Relaxed point defects in Ca6Sn2O (Fm-3m)

Each is one defect in a periodic cell, named by the atoms that it adds and removes. Nearby atoms may have rearranged, and its site needn't be the most stable one. Unless it was free, the lattice is the bulk crystal's, which may come from another functional.

One interstitial Li atom (Ca36LiO6Sn12, charge +1), loosely relaxed in r2SCAN:
55
Lattice="9.8309 -4.9154 4.9154 9.8309 4.9154 -4.9154 4.9154 9.8309 4.9154" pbc="T T T"
Ca 9.842 4.912 -2.527
Sn 7.361 2.463 -2.436
Sn 12.28 2.468 -2.378
Sn 12.29 7.389 -2.446
O 19.612 0.049 -0.002
Ca 7.463 0.062 -0.017
Ca 17.207 0.103 0.004
Ca 2.369 0.327 -0.012
Ca 9.854 2.401 0.03
Ca 4.993 2.538 0.022
Ca 14.731 2.525 0.021
O 4.933 4.912 0.009
Ca 7.341 4.916 -0.038
Ca 12.323 4.915 0.029
O 14.731 4.917 -0.006
Ca 17.136 4.966 -0.038
Ca 14.672 7.291 -0.03
Ca 9.808 7.42 -0.032
O 9.828 9.825 0.007
Ca 12.204 9.768 0.01
Ca 14.43 12.378 -0.004
Ca 9.859 -0.011 2.393
Sn 7.368 2.451 2.445
Ca 14.772 4.918 2.406
Ca 4.961 4.966 2.427
Sn 7.382 7.362 2.373
Sn 12.307 7.367 2.422
Sn 17.207 7.36 2.449
Ca 9.791 9.797 2.424
Ca 19.668 9.816 2.388
Sn 7.391 -2.445 2.46
Sn 12.278 -2.445 2.459
Ca 4.868 -0.05 2.49
Ca 14.727 -0.003 2.512
Sn 12.315 2.443 2.462
Sn 17.185 2.479 2.45
Ca 9.823 4.919 2.522
Ca 19.632 4.931 2.514
Ca 14.79 9.867 2.484
Ca 9.721 -2.458 4.924
Ca 12.359 -0.051 4.949
Ca 14.766 2.388 4.89
Ca 9.94 2.455 4.904
Ca 7.464 4.585 4.92
Ca 12.286 4.816 4.905
O 9.884 4.862 4.912
Ca 17.25 4.942 4.912
Ca 10.145 7.281 4.908
Ca 19.689 7.313 4.928
Li 7.369 7.372 4.914
Ca 14.718 7.426 4.893
O 14.754 9.829 4.902
Ca 17.163 9.804 4.911
Sn 12.273 2.443 7.363
Ca 14.739 4.927 7.438

One interstitial Li atom (Ca36LiO6Sn12, charge -1), loosely relaxed in r2SCAN:
55
Lattice="9.8309 -4.9154 4.9154 9.8309 4.9154 -4.9154 4.9154 9.8309 4.9154" pbc="T T T"
Ca 9.871 4.878 -2.614
Sn 12.313 7.387 -2.467
Ca 7.187 4.942 -0.053
Ca 14.773 12.342 -0.056
Ca 17.252 -0.01 0.016
Ca 9.811 2.201 -0.017
Ca 4.901 2.51 -0.023
Ca 14.788 2.515 -0.029
Ca 12.456 4.92 0.015
O 14.802 4.917 -0.01
Ca 17.168 4.919 -0.02
Ca 14.77 7.328 0.009
Ca 9.867 7.615 -0.04
Ca 12.267 9.898 -0.017
Li 9.798 4.889 0.092
Ca 9.849 -0.059 2.412
Sn 7.371 2.462 2.433
Sn 17.181 2.47 2.444
Ca 4.922 4.879 2.406
Ca 14.796 4.88 2.408
Sn 12.297 7.371 2.45
Ca 9.873 9.833 2.413
Ca 19.677 9.808 2.421
Sn 12.283 12.276 2.448
Sn 17.204 12.277 2.436
Sn 7.397 -2.465 2.465
Ca 14.682 0.049 2.494
Ca 4.924 0.052 2.501
Sn 12.301 2.459 2.454
Ca 19.642 4.992 2.498
Sn 7.38 7.368 2.459
Sn 17.225 7.364 2.458
Ca 14.705 9.804 2.494
Ca 9.808 4.981 2.671
Ca 9.823 -2.517 4.939
Ca 12.322 -0.006 4.932
O 14.684 0.002 4.901
Ca 14.695 2.413 4.939
Ca 9.841 2.52 4.896
Ca 12.25 4.938 4.92
Ca 17.245 4.93 4.946
O 19.66 5.002 4.899
Ca 14.755 7.393 4.888
O 14.752 9.732 4.916
Ca 7.349 9.824 4.864
Ca 12.315 9.767 4.926
Ca 17.166 9.81 4.878
Ca 7.401 4.93 4.974
O 9.837 4.916 4.979
Ca 9.802 7.328 4.997
Ca 19.662 7.351 4.953
Sn 12.267 2.465 7.358
Ca 14.736 4.936 7.426
Sn 17.187 7.375 7.364
O 14.748 4.912 9.786
